Relaxed structures: AgAlO2

In AgAlO2, one Al atom in 7 was replaced by B, W or Ir. All runs used one cell of 28 atoms, in which the atoms and the lattice relaxed.

AgAlO2 (R-3m), relaxed in SG4 (VASP):
{"group": "R-3m", "cell": {"a": 2.878, "c": 18.286}, "sites": [["Ag", "3a", 0, 0, 0], ["Al", "3b", 0, 0, 0.5], ["O", "6c", 0, 0, 0.1143]]}

W substituting for Al in AgAlO2 (R-3m), 1 in 7, relaxed in r2SCAN (VASP):
{"group": "R-3", "cell": {"a": 7.625, "c": 19.59}, "sites": [["Ag", "3b", 0, 0, 0.5], ["Ag", "18f", 0.0451, 0.8078, 0.1711], ["Al", "18f", 0.0396, 0.811, 0.6651], ["O", "6c", 0, 0, 0.3864], ["O", "18f", 0.0407, 0.8062, 0.2873], ["O", "18f", 0.0493, 0.8097, 0.0517], ["W", "3a", 0, 0, 0]]}

W substituting for Al in AgAlO2 (R-3m), 1 in 7, relaxed in PBEsol (VASP):
{"group": "R-3", "cell": {"a": 7.632, "c": 19.27}, "sites": [["Ag", "3a", 0, 0, 0], ["Ag", "18f", 0.0451, 0.2378, 0.6704], ["Al", "18f", 0.0405, 0.2297, 0.1653], ["O", "6c", 0, 0, 0.1131], ["O", "18f", 0.041, 0.235, 0.7859], ["O", "18f", 0.049, 0.2403, 0.553], ["W", "3b", 0, 0, 0.5]]}

W substituting for Al in AgAlO2 (R-3m), 1 in 7, relaxed in SG4 (VASP):
{"group": "R-3", "cell": {"a": 7.618, "c": 19.365}, "sites": [["Ag", "3b", 0, 0, 0.5], ["Ag", "18f", 0.0452, 0.8077, 0.1707], ["Al", "18f", 0.0404, 0.8109, 0.6652], ["O", "6c", 0, 0, 0.387], ["O", "18f", 0.0409, 0.8062, 0.2863], ["O", "18f", 0.0489, 0.8092, 0.0528], ["W", "3a", 0, 0, 0]]}

Ir substituting for Al in AgAlO2 (R-3m), 1 in 7, relaxed in r2SCAN (VASP):
{"group": "R-3", "cell": {"a": 7.706, "c": 18.455}, "sites": [["Ag", "3a", 0, 0, 0], ["Ag", "18f", 0.0473, 0.2392, 0.6672], ["Al", "18f", 0.0436, 0.2335, 0.1667], ["Ir", "3b", 0, 0, 0.5], ["O", "6c", 0, 0, 0.1152], ["O", "18f", 0.0455, 0.2369, 0.7816], ["O", "18f", 0.0517, 0.2562, 0.5531]]}

Ir substituting for Al in AgAlO2 (R-3m), 1 in 7, relaxed in PBEsol (VASP):
{"group": "R-3", "cell": {"a": 7.697, "c": 18.365}, "sites": [["Ag", "3a", 0, 0, 0], ["Ag", "18f", 0.0472, 0.2392, 0.6674], ["Al", "18f", 0.044, 0.234, 0.1666], ["Ir", "3b", 0, 0, 0.5], ["O", "6c", 0, 0, 0.1144], ["O", "18f", 0.0454, 0.2368, 0.7813], ["O", "18f", 0.0512, 0.2538, 0.5536]]}

Ir substituting for Al in AgAlO2 (R-3m), 1 in 7, relaxed in SG4 (VASP):
{"group": "R-3", "cell": {"a": 7.687, "c": 18.382}, "sites": [["Ag", "3b", 0, 0, 0.5], ["Ag", "18f", 0.0472, 0.8081, 0.1674], ["Al", "18f", 0.044, 0.81, 0.6666], ["Ir", "3a", 0, 0, 0], ["O", "6c", 0, 0, 0.3855], ["O", "18f", 0.0453, 0.8085, 0.2814], ["O", "18f", 0.0513, 0.7972, 0.0536]]}
